Relaxed surfaces of Nb2ReB2 (P4/mbm)

Miller indices refer to the conventional cell with roughly a = 6.1 Å, c = 3.3 Å. A slab's termination, or an adsorbate's site, needn't be the most stable one. Unless it was free, the lattice is the bulk crystal's, which may come from another functional.

A (201) slab (16 B, 16 Nb and 8 Re atoms), relaxed in r2SCAN:
40
Lattice="6.0291 0 0 0 8.9395 0 0 0 22.4542" pbc="T T F"
B 5.298 2.055 7.515
B 3.745 6.525 7.515
Nb 4.154 4.153 7.674
Nb 4.889 8.622 7.674
Re 3.056 1.636 7.99
Re 5.988 6.105 7.99
B 0.676 1.192 8.123
B 2.339 5.662 8.123
Nb 1.013 3.597 8.21
Nb 2.002 8.067 8.21
B 3.689 0.024 9.654
B 5.354 4.494 9.654
Nb 4.97 2.092 9.849
Nb 4.074 6.561 9.849
Re 3.017 4.046 10.061
Re 6.027 8.516 10.061
Nb 1.951 1.529 10.408
Nb 1.063 5.999 10.408
B 0.673 3.598 10.59
B 2.342 8.068 10.59
B 3.687 2.485 11.864
B 5.356 6.955 11.864
Nb 4.078 0.085 12.046
Nb 4.966 4.555 12.046
Re 0.002 2.037 12.394
Re 3.012 6.507 12.394
Nb 1.955 3.992 12.605
Nb 1.059 8.462 12.605
B 2.34 1.59 12.8
B 0.675 6.06 12.8
Nb 4.027 2.486 14.245
Nb 5.017 6.956 14.245
B 5.353 0.422 14.331
B 3.691 4.892 14.331
Re 0.041 4.448 14.464
Re 2.973 8.918 14.464
Nb 1.14 1.931 14.78
Nb 1.875 6.401 14.78
B 2.284 4.029 14.939
B 0.731 8.498 14.939

A (201) slab with H added as an adsorbate (16 B, 1 H, 16 Nb and 8 Re atoms), relaxed in r2SCAN with the first 20 atoms held:
41
Lattice="6.0291 0 0 0 8.9395 0 0 0 22.4542" pbc="T T F"
B 5.298 2.055 6.265
B 3.745 6.525 6.265
Nb 4.154 4.153 6.424
Nb 4.889 8.622 6.424
Re 3.056 1.636 6.74
Re 5.988 6.105 6.74
B 0.676 1.192 6.873
B 2.339 5.662 6.873
Nb 1.013 3.597 6.96
Nb 2.002 8.067 6.96
B 3.689 0.024 8.404
B 5.354 4.494 8.404
Nb 4.97 2.092 8.599
Nb 4.074 6.561 8.599
Re 3.017 4.046 8.811
Re 6.027 8.516 8.811
Nb 1.951 1.529 9.158
Nb 1.063 5.999 9.158
B 0.673 3.598 9.34
B 2.342 8.068 9.34
B 3.683 2.482 10.616
B 5.358 6.951 10.611
Nb 4.077 0.082 10.796
Nb 4.971 4.55 10.804
Re 0.001 2.029 11.14
Re 3.014 6.5 11.139
Nb 1.95 3.984 11.358
Nb 1.061 8.456 11.355
B 2.334 1.582 11.547
B 0.681 6.056 11.547
Nb 4.013 2.482 12.996
B 3.675 4.897 13.039
Nb 5.019 6.944 12.99
B 5.352 0.406 13.061
Re 0.027 4.433 13.246
Re 2.972 8.894 13.2
Nb 1.145 1.911 13.535
Nb 1.868 6.386 13.529
B 2.29 4.022 13.674
B 0.731 8.488 13.687
H 5.562 3.119 14.385

A (201) slab with H added as an adsorbate (16 B, 1 H, 16 Nb and 8 Re atoms), relaxed in r2SCAN with the first 20 atoms held:
41
Lattice="6.0291 0 0 0 8.9395 0 0 0 22.4542" pbc="T T F"
B 5.298 2.055 6.265
B 3.745 6.525 6.265
Nb 4.154 4.153 6.424
Nb 4.889 8.622 6.424
Re 3.056 1.636 6.74
Re 5.988 6.105 6.74
B 0.676 1.192 6.873
B 2.339 5.662 6.873
Nb 1.013 3.597 6.96
Nb 2.002 8.067 6.96
B 3.689 0.024 8.404
B 5.354 4.494 8.404
Nb 4.97 2.092 8.599
Nb 4.074 6.561 8.599
Re 3.017 4.046 8.811
Re 6.027 8.516 8.811
Nb 1.951 1.529 9.158
Nb 1.063 5.999 9.158
B 0.673 3.598 9.34
B 2.342 8.068 9.34
B 3.687 2.487 10.611
B 5.354 6.955 10.613
Nb 4.076 0.093 10.791
Nb 4.965 4.555 10.794
Re 0.005 2.031 11.149
Re 3.016 6.504 11.148
Nb 1.954 3.991 11.352
Nb 1.065 8.45 11.378
B 2.34 1.593 11.547
B 0.671 6.055 11.554
B 5.351 0.447 13.032
Nb 4.024 2.5 12.989
Nb 4.995 6.949 12.971
B 3.684 4.9 13.064
Re 0.04 4.442 13.211
Re 2.994 8.92 13.196
Nb 1.157 1.953 13.532
Nb 1.88 6.393 13.545
B 2.283 4.034 13.685
B 0.734 8.541 13.718
H 0.42 7.576 14.527

A (201) slab with N added as an adsorbate (16 B, 1 N, 16 Nb and 8 Re atoms), relaxed in r2SCAN with the first 20 atoms held:
41
Lattice="6.0291 0 0 0 8.9395 0 0 0 22.4542" pbc="T T F"
B 5.298 2.055 6.265
B 3.745 6.525 6.265
Nb 4.154 4.153 6.424
Nb 4.889 8.622 6.424
Re 3.056 1.636 6.74
Re 5.988 6.105 6.74
B 0.676 1.192 6.873
B 2.339 5.662 6.873
Nb 1.013 3.597 6.96
Nb 2.002 8.067 6.96
B 3.689 0.024 8.404
B 5.354 4.494 8.404
Nb 4.97 2.092 8.599
Nb 4.074 6.561 8.599
Re 3.017 4.046 8.811
Re 6.027 8.516 8.811
Nb 1.951 1.529 9.158
Nb 1.063 5.999 9.158
B 0.673 3.598 9.34
B 2.342 8.068 9.34
B 3.681 2.472 10.605
B 5.364 6.956 10.635
Nb 4.072 0.073 10.814
Nb 4.973 4.553 10.792
Re 6.028 2.026 11.139
Re 3.018 6.485 11.134
Nb 1.946 3.99 11.344
Nb 1.068 8.436 11.354
B 2.331 1.584 11.548
B 0.689 6.056 11.565
B 5.413 0.456 12.949
B 3.667 4.827 12.917
Nb 4.012 2.492 12.973
Nb 4.993 6.951 13.108
Re 0.046 4.448 13.2
Re 2.98 0.011 13.271
Nb 1.146 1.922 13.535
Nb 1.94 6.415 13.627
B 0.731 8.501 13.642
B 2.258 4.03 13.66
N 3.518 7.425 14.394

A (201) slab with N added as an adsorbate (16 B, 1 N, 16 Nb and 8 Re atoms), relaxed in r2SCAN with the first 20 atoms held:
41
Lattice="6.0291 0 0 0 8.9395 0 0 0 22.4542" pbc="T T F"
B 5.298 2.055 6.265
B 3.745 6.525 6.265
Nb 4.154 4.153 6.424
Nb 4.889 8.622 6.424
Re 3.056 1.636 6.74
Re 5.988 6.105 6.74
B 0.676 1.192 6.873
B 2.339 5.662 6.873
Nb 1.013 3.597 6.96
Nb 2.002 8.067 6.96
B 3.689 0.024 8.404
B 5.354 4.494 8.404
Nb 4.97 2.092 8.599
Nb 4.074 6.561 8.599
Re 3.017 4.046 8.811
Re 6.027 8.516 8.811
Nb 1.951 1.529 9.158
Nb 1.063 5.999 9.158
B 0.673 3.598 9.34
B 2.342 8.068 9.34
B 3.674 2.489 10.617
B 5.358 6.948 10.589
Nb 4.089 0.093 10.765
Nb 4.966 4.554 10.8
Re 2.996 6.507 11.139
Re 0.002 2.032 11.161
Nb 1.942 4.002 11.364
Nb 1.067 8.45 11.365
B 2.337 1.586 11.57
B 0.672 6.063 11.564
Nb 4.961 6.936 12.931
B 5.282 0.445 12.97
Nb 3.997 2.513 12.987
B 3.651 4.906 13.069
Re 0.014 4.436 13.218
Re 3.002 8.915 13.243
Nb 1.097 1.909 13.575
Nb 1.819 6.431 13.599
B 2.237 4.038 13.688
B 0.485 8.488 13.831
N 1.645 8.666 14.627

A (201) slab (16 B, 16 Nb and 8 Re atoms), relaxed in HSE06+D4 with the first 20 atoms held:
40
Lattice="6.0291 0 0 0 8.9395 0 0 0 22.4542" pbc="T T F"
B 5.298 2.055 6.265
B 3.745 6.525 6.265
Nb 4.154 4.153 6.424
Nb 4.889 8.622 6.424
Re 3.056 1.636 6.74
Re 5.988 6.105 6.74
B 0.676 1.192 6.873
B 2.339 5.662 6.873
Nb 1.013 3.597 6.96
Nb 2.002 8.067 6.96
B 3.689 0.024 8.404
B 5.354 4.494 8.404
Nb 4.97 2.092 8.599
Nb 4.074 6.561 8.599
Re 3.017 4.046 8.811
Re 6.027 8.516 8.811
Nb 1.951 1.529 9.158
Nb 1.063 5.999 9.158
B 0.673 3.598 9.34
B 2.342 8.068 9.34
B 3.685 2.48 10.581
B 5.358 6.95 10.581
Nb 4.069 0.077 10.77
Nb 4.975 4.546 10.77
Re 0 2.02 11.11
Re 3.015 6.49 11.11
Nb 1.954 3.979 11.318
Nb 1.061 8.449 11.318
B 2.338 1.58 11.518
B 0.677 6.049 11.518
Nb 4.022 2.475 12.937
Nb 5.022 6.945 12.937
B 5.356 0.411 13.005
B 3.688 4.88 13.005
Re 0.042 4.438 13.148
Re 2.972 8.907 13.148
Nb 1.138 1.913 13.469
Nb 1.877 6.382 13.469
B 2.282 4.006 13.624
B 0.733 8.476 13.624

A (201) slab with H added as an adsorbate (16 B, 1 H, 16 Nb and 8 Re atoms), relaxed in HSE06+D4 with the first 20 atoms held:
41
Lattice="6.0291 0 0 0 8.9395 0 0 0 22.4542" pbc="T T F"
B 5.298 2.055 6.265
B 3.745 6.525 6.265
Nb 4.154 4.153 6.424
Nb 4.889 8.622 6.424
Re 3.056 1.636 6.74
Re 5.988 6.105 6.74
B 0.676 1.192 6.873
B 2.339 5.662 6.873
Nb 1.013 3.597 6.96
Nb 2.002 8.067 6.96
B 3.689 0.024 8.404
B 5.354 4.494 8.404
Nb 4.97 2.092 8.599
Nb 4.074 6.561 8.599
Re 3.017 4.046 8.811
Re 6.027 8.516 8.811
Nb 1.951 1.529 9.158
Nb 1.063 5.999 9.158
B 0.673 3.598 9.34
B 2.342 8.068 9.34
B 3.68 2.477 10.583
B 5.362 6.945 10.578
Nb 4.069 0.073 10.767
Nb 4.977 4.544 10.773
Re 0 2.015 11.103
Re 3.016 6.486 11.104
Nb 1.949 3.971 11.32
Nb 1.063 8.444 11.318
B 2.331 1.571 11.512
B 0.682 6.048 11.511
Nb 4.011 2.474 12.935
Nb 5.025 6.931 12.936
B 5.353 0.393 12.991
B 3.673 4.887 12.971
Re 2.97 8.883 13.134
Re 0.029 4.42 13.177
Nb 1.14 1.896 13.47
Nb 1.871 6.369 13.464
B 2.291 4.001 13.613
B 0.734 8.467 13.622
H 5.56 3.086 14.285

A (201) slab with N added as an adsorbate (16 B, 1 N, 16 Nb and 8 Re atoms), relaxed in HSE06+D4 with the first 20 atoms held:
41
Lattice="6.0291 0 0 0 8.9395 0 0 0 22.4542" pbc="T T F"
B 5.298 2.055 6.265
B 3.745 6.525 6.265
Nb 4.154 4.153 6.424
Nb 4.889 8.622 6.424
Re 3.056 1.636 6.74
Re 5.988 6.105 6.74
B 0.676 1.192 6.873
B 2.339 5.662 6.873
Nb 1.013 3.597 6.96
Nb 2.002 8.067 6.96
B 3.689 0.024 8.404
B 5.354 4.494 8.404
Nb 4.97 2.092 8.599
Nb 4.074 6.561 8.599
Re 3.017 4.046 8.811
Re 6.027 8.516 8.811
Nb 1.951 1.529 9.158
Nb 1.063 5.999 9.158
B 0.673 3.598 9.34
B 2.342 8.068 9.34
B 3.678 2.464 10.576
B 5.366 6.948 10.603
Nb 4.068 0.066 10.78
Nb 4.978 4.545 10.763
Re 6.028 2.01 11.106
Re 3.016 6.476 11.098
Nb 1.946 3.98 11.31
Nb 1.066 8.422 11.315
B 2.332 1.572 11.512
B 0.69 6.046 11.531
B 5.416 0.44 12.891
Nb 4.009 2.477 12.921
B 3.668 4.807 12.852
Re 0.054 4.429 13.129
Nb 4.994 6.938 13.052
Re 2.983 8.925 13.199
Nb 1.143 1.901 13.471
B 2.261 4.008 13.598
Nb 1.948 6.408 13.564
B 0.737 8.478 13.578
N 3.527 7.391 14.311

A (201) slab (20 B, 20 Nb and 10 Re atoms), relaxed in r2SCAN:
50
Lattice="6.0291 0 0 0 8.9395 0 0 0 24.6799" pbc="T T F"
B 5.302 2.07 7.509
B 3.742 6.54 7.509
Nb 4.149 4.172 7.677
Nb 4.895 8.642 7.677
Re 3.054 1.669 7.994
Re 5.99 6.139 7.994
B 0.683 1.206 8.108
B 2.331 5.676 8.108
Nb 1.015 3.608 8.207
Nb 1.999 8.078 8.207
B 3.686 0.03 9.652
B 5.358 4.5 9.652
Nb 4.969 2.111 9.841
Nb 4.075 6.581 9.841
Re 3.017 4.061 10.083
Re 6.027 8.531 10.083
Nb 1.947 1.527 10.407
Nb 1.068 5.997 10.407
B 0.687 3.605 10.585
B 2.327 8.075 10.585
B 3.68 2.479 11.852
B 5.364 6.949 11.852
Nb 4.071 0.078 12.02
Nb 4.972 4.548 12.02
Re 0 2.025 12.34
Re 3.015 6.495 12.34
Nb 1.958 3.973 12.66
Nb 1.057 8.442 12.66
B 2.349 1.571 12.828
B 0.665 6.041 12.828
B 5.342 0.445 14.095
B 3.702 4.915 14.095
Nb 4.082 2.523 14.272
Nb 4.961 6.993 14.272
Re 0.002 4.459 14.597
Re 3.013 8.929 14.597
Nb 1.06 1.94 14.839
Nb 1.954 6.409 14.839
B 2.343 4.02 15.028
B 0.671 8.49 15.028
Nb 5.014 0.442 16.473
Nb 4.03 4.912 16.473
B 5.346 2.844 16.571
B 3.698 7.314 16.571
Re 2.975 2.382 16.686
Re 0.04 6.851 16.686
Nb 1.134 4.348 17.003
Nb 1.88 8.818 17.003
B 0.727 1.98 17.171
B 2.287 6.45 17.171

A (211) slab (40 B, 40 Nb and 20 Re atoms), relaxed in r2SCAN:
100
Lattice="8.9395 0 0 -4.0663 12.8537 0 0 0 25.22" pbc="T T F"
Re 1.166 0.428 7.613
Nb 1.132 5.961 8.174
B -1.21 6.313 8.184
Nb 3.562 12.372 8.171
B 1.203 12.708 8.177
B -2.408 9.591 8.344
B 4.091 3.209 8.354
Nb -0.879 11.463 8.447
Nb 5.634 5.059 8.463
B -3.294 11.105 8.497
Nb 1.735 2.84 8.588
Re -0.77 4.051 8.551
Nb 4.173 9.257 8.588
Re 1.639 10.425 8.558
B -0.395 1.684 8.657
B 3.215 4.686 8.654
Nb 6.154 2.066 8.793
B 2.016 8.09 8.807
Nb -0.33 8.505 8.804
Re 3.69 1.136 9.352
Re 6.134 7.569 9.414
Nb 3.588 6.708 10.023
Nb 1.114 0.26 10.103
B 7.648 0.713 10.18
B 1.17 7.15 10.169
B 6.535 3.956 10.305
B 0.019 10.377 10.324
Re 1.628 4.775 10.495
Nb -0.917 5.856 10.504
Re 4.055 11.172 10.494
Nb 1.52 12.274 10.498
Nb 4.145 3.657 10.643
Nb -2.373 10.088 10.633
B -0.876 11.988 10.746
B 5.638 5.562 10.759
B 2.078 2.383 10.869
Nb -0.311 2.809 10.885
B 4.512 8.813 10.87
Nb 2.112 9.235 10.911
Re 6.096 1.939 11.539
Re -0.416 8.365 11.56
Nb 3.575 1.05 12.209
Nb 6.003 7.471 12.219
B 3.613 7.873 12.221
B 1.175 1.467 12.251
B 0.046 4.714 12.367
B 2.481 11.145 12.371
Nb 1.534 6.631 12.54
Nb 8.034 0.204 12.55
Re 4.058 5.526 12.61
Re -2.444 11.953 12.61
Nb 6.582 4.421 12.68
Nb 0.083 10.848 12.67
B 1.57 12.761 12.849
B -0.868 6.337 12.853
B 4.503 3.178 12.999
Nb 2.113 3.58 13.001
B -1.998 9.585 12.969
Nb 4.542 10.002 13.011
Re -0.406 2.687 13.66
Re 2.021 9.113 13.681
Nb 6.005 1.816 14.309
B 3.605 2.238 14.35
Nb -0.511 8.243 14.335
B 6.039 8.669 14.351
B 2.479 5.49 14.461
B 4.926 11.918 14.474
Nb 1.551 0.964 14.587
Nb 3.971 7.394 14.577
Nb 0.094 5.196 14.716
Re 6.488 6.277 14.725
Nb 2.531 11.631 14.722
Re -0.005 12.733 14.726
B 8.098 0.675 14.896
B 1.581 7.096 14.915
B 0.469 10.339 15.04
B 6.947 3.902 15.051
Nb -1.937 10.791 15.117
Nb 4.529 4.344 15.197
Re 1.983 3.483 15.806
Re 4.427 9.916 15.868
Nb -0.493 2.546 16.416
B 6.1 2.962 16.413
Nb 1.963 8.986 16.427
Nb 3.944 1.794 16.632
B 4.902 6.366 16.566
Nb -2.558 8.212 16.632
B -0.428 9.368 16.563
Re 6.478 0.627 16.662
Re -0.052 7.001 16.669
B -1.595 12.801 16.723
Nb 2.483 5.993 16.757
Nb 4.929 12.443 16.773
B 1.585 1.46 16.876
B 4.026 7.843 16.866
B 0.387 4.739 17.036
Nb 6.985 5.091 17.046
B 2.847 11.198 17.043
Nb 0.488 11.534 17.049
Re -1.988 10.624 17.607

A (110) slab (12 B, 12 Nb and 6 Re atoms), relaxed in r2SCAN with the first 10 atoms held:
30
Lattice="3.3001 0 0 0 8.5265 0 0 0 27.0279" pbc="T T F"
Nb 0 2.132 11.653
Re 1.65 0 12.288
Re 1.65 4.263 12.288
Nb 0 6.395 12.923
B 1.65 2.132 13.465
Nb 0 0.635 14.42
Nb 0 3.628 14.42
B 1.65 5.44 14.42
B 1.65 7.35 14.42
B 1.65 2.132 15.375
Nb 0 6.395 7.475
Re 1.65 4.338 8.088
Re 1.65 8.451 8.088
Nb 0 2.132 8.633
B 1.65 6.395 9.194
B 1.65 1.2 10.139
B 1.65 3.064 10.139
Nb 0 4.879 10.14
Nb 0 7.911 10.14
B 1.65 6.395 11.118
Nb 0 6.395 15.935
Re 1.65 4.276 16.537
Re 1.65 8.514 16.537
Nb 0 2.132 17.255
B 1.65 6.395 17.695
B 1.65 1.197 18.568
B 1.65 3.066 18.568
Nb 0 4.875 18.746
Nb 0 7.914 18.746
B 1.65 6.395 19.415

A (111) slab (16 B, 16 Nb and 8 Re atoms), relaxed in r2SCAN with the first 16 atoms held:
40
Lattice="6.8732 0 0 1.5845 6.6881 0 0 0 25.0228" pbc="T T F"
Nb 4.36 6.166 10.777
B 2.444 4.65 10.973
Re 0.268 0.212 11.693
Nb 1.988 2.382 11.693
Re 4.496 3.556 11.693
Nb 7.005 4.729 11.693
B 6.549 2.461 12.414
Nb 4.632 0.946 12.609
B 2.32 0.334 12.998
B 5.089 5.524 12.998
Nb 2.776 4.913 13.387
B 0.86 3.397 13.582
Nb 0.403 1.129 14.303
Re 2.912 2.303 14.303
Nb 5.42 3.476 14.303
Re 7.141 5.647 14.303
Nb 0.897 3.427 7.575
B 6.682 1.464 7.939
B 5.61 2.82 7.939
Nb 4.405 0.766 8.263
B 4.088 5.95 8.465
Re 1.882 1.477 9.009
Re 6.1 4.835 9.009
Nb 3.622 3.639 9.054
Nb 1.731 6.03 9.054
B 1.287 3.735 9.802
Nb 6.244 2.22 10.101
B 5.097 0.1 10.397
B 3.916 1.593 10.397
B 4.976 1.217 14.996
Nb 4.627 6.377 15.194
B 3.456 4.282 15.664
B 2.319 5.72 15.664
Nb 1.174 3.646 15.983
B 6.177 2.167 16.284
Re 1.427 1.007 16.778
Nb 3.892 2.244 16.814
Re 5.538 4.501 16.778
Nb 7.31 6.614 16.814
B 3.447 0.008 17.453

A (221) slab (24 B, 24 Nb and 12 Re atoms), relaxed in r2SCAN with the first 22 atoms held:
60
Lattice="8.5265 0 0 4.2632 7.8574 0 0 0 25.0832" pbc="T T F"
B 2.132 1.207 10.531
Nb 6.395 2.887 10.971
B 5.44 0.689 11.333
B 7.35 0.689 11.333
Re 4.263 4.617 11.333
Re 8.526 4.617 11.333
Nb 10.658 6.348 11.695
B 2.132 0.171 12.135
Nb 3.628 2.075 12.228
Nb 9.162 2.075 12.228
B 10.658 3.979 12.321
Nb 6.395 5.659 12.762
B 5.44 3.461 13.124
B 7.35 3.461 13.124
Re 4.263 7.389 13.124
Re 8.526 7.389 13.124
Nb 6.395 1.263 13.485
B 2.132 2.943 13.926
Nb 3.628 4.847 14.019
Nb 9.162 4.847 14.019
B 10.658 6.751 14.112
Nb 2.132 0.573 14.552
Nb 10.658 5.159 7.507
B 2.986 3.016 7.88
B 9.804 3.016 7.88
Re 4.223 6.888 7.939
Re 8.567 6.888 7.939
Nb 2.132 0.828 8.222
Nb 4.862 4.384 8.645
Nb 7.928 4.384 8.645
B 6.395 6.266 8.595
B 6.395 2.506 8.673
Nb 6.395 0.132 9.172
Re 4.272 1.84 9.434
Re 8.517 1.84 9.434
B 9.706 5.755 9.568
B 11.61 5.755 9.568
Nb 2.132 3.575 9.99
B 6.395 5.242 10.327
Nb 4.888 7.152 10.407
Nb 7.902 7.152 10.407
Re 4.252 2.293 14.899
Re 8.538 2.293 14.899
B 5.442 6.246 14.896
B 7.348 6.246 14.896
Nb 6.395 4.046 15.232
B 6.395 1.678 15.804
B 10.658 5.697 15.851
Nb 9.143 7.596 15.918
Nb 12.173 7.596 15.918
Nb 2.132 3.333 16.291
Re 4.348 5.006 16.601
Re 8.442 5.006 16.601
B 1.24 1.182 16.687
B 3.023 1.182 16.687
Nb 6.395 6.751 16.978
B 6.395 0.791 17.323
Nb 4.934 2.46 17.462
Nb 7.855 2.46 17.462
B 6.395 4.365 17.578

A (301) slab (24 B, 24 Nb and 12 Re atoms), relaxed in r2SCAN:
60
Lattice="6.0291 0 0 0 11.5918 0 0 0 25.3739" pbc="T T F"
B 3.742 10.161 7.6
Nb 2.028 0.207 8.006
Nb 4.115 7.913 8.139
Re 5.964 9.971 8.095
B 5.296 5.852 8.367
B 2.332 9.507 8.366
Nb 0.984 7.496 8.766
Re 3.033 5.536 8.916
Nb 4.903 3.554 8.952
B 3.714 1.439 9.213
B 0.661 5.123 9.188
Re 0.016 1.14 9.648
Nb 2.014 3.092 9.603
Nb 4.114 10.766 9.783
B 5.353 8.663 9.988
B 2.362 0.761 10.252
Re 3.002 8.302 10.521
Nb 1.076 10.284 10.465
Nb 4.967 6.326 10.648
B 3.69 4.254 10.855
B 0.676 7.957 11.087
Nb 1.95 5.872 11.311
Re 6.025 3.89 11.352
Nb 4.073 1.93 11.486
B 5.357 11.462 11.711
B 2.338 3.56 11.947
Nb 1.044 1.497 12.175
Nb 4.961 9.147 12.318
Re 3.005 11.109 12.275
B 3.669 7.078 12.543
B 0.654 10.767 12.831
Re 6.02 6.737 13.099
Nb 1.947 8.698 13.055
Nb 4.059 4.757 13.199
B 5.352 2.694 13.427
B 2.343 6.383 13.663
Nb 1.058 4.324 13.888
Re 3.01 2.363 14.022
Nb 4.964 0.381 14.063
B 3.691 9.889 14.287
B 0.676 2 14.519
Nb 1.952 11.519 14.726
Nb 4.09 7.562 14.908
Re 6.016 9.544 14.853
B 5.376 5.493 15.122
B 2.339 9.182 15.386
Nb 1.1 7.08 15.591
Re 3.031 5.114 15.726
Nb 5.029 3.161 15.77
B 3.676 1.131 16.186
B 0.699 4.814 16.161
Nb 1.888 2.699 16.421
Re 0.018 0.718 16.458
Nb 3.999 10.349 16.607
B 2.281 0.401 17.007
B 5.347 8.339 17.008
Nb 1.101 9.932 17.235
Re 2.949 7.875 17.279
Nb 5.042 6.046 17.367
B 0.728 7.684 17.774
